Relaxed point defects in Sn4TiGe3O12 (R-3)

Each is one defect in a periodic cell, named by the atoms that it adds and removes. Nearby atoms may have rearranged, and its site needn't be the most stable one. Unless it was free, the lattice is the bulk crystal's, which may come from another functional.

One Ti vacancy (Ge18O72Sn24Ti5), relaxed in r2SCAN:
119
Lattice="7.4544 4.3038 0 0 8.6076 0 2.4848 1.4346 29.1796" pbc="T T T"
O 4.136 3.682 0.238
O 1.81 4.977 0.36
O 1.816 2.314 0.459
O 6.663 5.136 0.485
O 6.793 7.984 0.548
O 4.224 6.396 0.638
O 6.797 10.81 0.618
O 1.873 7.97 0.652
O 4.206 9.385 0.757
Sn 2.749 3.703 1.792
Sn 5.117 7.903 1.828
Sn 7.539 12.293 1.771
Sn 5.044 5.452 4.975
Sn 2.557 9.759 4.978
Sn 7.527 9.762 4.977
O 0.748 1.158 6.136
O 3.464 2.725 6.135
O 0.978 3.893 6.134
O 5.95 3.892 6.14
O 3.23 5.464 6.135
O 0.977 7.028 6.138
O 5.947 7.026 6.134
O 3.461 8.199 6.135
O 5.719 9.767 6.132
Ge 2.558 4.029 7.166
Ge 2.557 6.898 7.169
Ge 7.527 6.897 7.167
Ge 5.044 8.331 7.163
Ge 5.043 11.202 7.169
Ge 7.528 12.635 7.17
O 1.652 2.73 8.208
O 4.137 3.897 8.211
O 1.884 5.463 8.212
O 6.855 5.463 8.212
O 4.137 7.034 8.207
O 1.653 8.201 8.212
O 6.622 8.201 8.207
O 4.37 9.766 8.208
O 6.622 11.336 8.212
Sn 5.042 5.472 9.346
Sn 2.559 9.776 9.345
Sn 7.527 9.772 9.347
Sn 4.954 2.922 12.467
Sn 2.469 7.226 12.467
Sn 7.439 7.225 12.467
O 3.144 2.93 13.625
O 5.859 4.494 13.627
O 3.374 5.664 13.627
O 8.344 5.664 13.628
O 5.629 7.234 13.626
O 3.374 8.798 13.626
O 8.343 8.798 13.626
O 5.859 9.968 13.627
O 8.114 11.538 13.626
Ge 2.47 1.495 14.657
Ge 2.469 4.364 14.659
Ge 7.438 4.365 14.66
Ge 4.954 5.799 14.658
Ge 4.953 8.668 14.66
Ge 7.439 10.102 14.657
O 1.796 2.93 15.701
O 4.048 4.501 15.7
O 1.563 5.667 15.701
O 6.533 5.668 15.701
O 4.281 7.234 15.702
O 1.563 8.804 15.7
O 6.533 8.804 15.7
O 4.048 9.971 15.7
O 6.766 11.537 15.702
Sn 4.954 2.938 16.837
Sn 2.469 7.241 16.837
Sn 7.439 7.242 16.837
Sn 7.333 4.68 19.944
Sn 4.843 8.986 19.943
Sn 2.396 4.703 19.982
O 3.275 3.119 21.134
O 5.519 4.701 21.099
O 8.25 6.249 21.093
O 5.756 7.421 21.089
O 3.061 8.998 21.143
O 8.022 8.997 21.105
O 5.759 10.572 21.072
O 8.258 11.74 21.107
O 3.282 6.28 21.164
Ge 4.866 3.263 22.132
Ge 7.338 7.547 22.118
Ge 7.339 10.443 22.116
Ge 2.357 1.817 22.158
Ge 4.87 6.135 22.162
Ge 2.363 7.578 22.183
O 6.621 8.996 23.12
O 4.199 4.697 23.195
O 6.437 6.276 23.174
O 8.91 7.427 23.171
O 3.977 7.456 23.245
O 3.967 10.573 23.203
O 8.911 10.57 23.186
O 6.426 11.709 23.162
O 9.152 13.308 23.214
Sn 2.37 4.69 24.332
Sn 4.883 9.043 24.271
Sn 7.277 4.677 24.413
Sn 7.384 9.304 26.495
Sn 3.022 9.396 26.644
O 8.559 5.205 27.143
O 5.866 3.46 27.3
O 6.105 6.745 27.382
O 8.354 10.813 27.354
O 3.171 5.092 27.469
O 3.526 7.766 27.6
O 8.42 7.894 27.562
O 3.526 2.355 27.68
O 5.732 9.387 27.663
Sn 5.083 5.142 27.897
Ti 7.742 6.238 28.415
Ti 9.654 10.987 28.599
Ti 2.518 3.701 28.657
Ti 5.402 10.957 28.741
Ti 5.147 8.029 28.915
